Relaxed structures: CuMg4As3

Hydrostatic pressure was applied to CuMg4As3. The atoms and the lattice relaxed at each pressure.

CuMg4As3 (P-6m2), at 2 GPa, relaxed in PBEsol (VASP):
{"group": "P-6m2", "cell": {"a": 4.363, "c": 9.81}, "sites": [["As", "1d", "1/3", "2/3", 0.5], ["As", "2i", "2/3", "1/3", 0.1696], ["Cu", "1f", "2/3", "1/3", 0.5], ["Mg", "1a", 0, 0, 0], ["Mg", "1b", 0, 0, 0.5], ["Mg", "2h", "1/3", "2/3", 0.2347]]}

CuMg4As3 (P-6m2), at 4 GPa, relaxed in PBEsol (VASP):
{"group": "P-6m2", "cell": {"a": 4.513, "c": 8.545}, "sites": [["As", "1d", "1/3", "2/3", 0.5], ["As", "2i", "2/3", "1/3", 0.1954], ["Cu", "1f", "2/3", "1/3", 0.5], ["Mg", "1a", 0, 0, 0], ["Mg", "1b", 0, 0, 0.5], ["Mg", "2h", "1/3", "2/3", 0.2038]]}

CuMg4As3 (P-6m2), at 6 GPa, relaxed in PBEsol (VASP):
{"group": "P-6m2", "cell": {"a": 4.488, "c": 8.399}, "sites": [["As", "1d", "1/3", "2/3", 0.5], ["As", "2i", "2/3", "1/3", 0.194], ["Cu", "1f", "2/3", "1/3", 0.5], ["Mg", "1a", 0, 0, 0], ["Mg", "1b", 0, 0, 0.5], ["Mg", "2h", "1/3", "2/3", 0.2005]]}
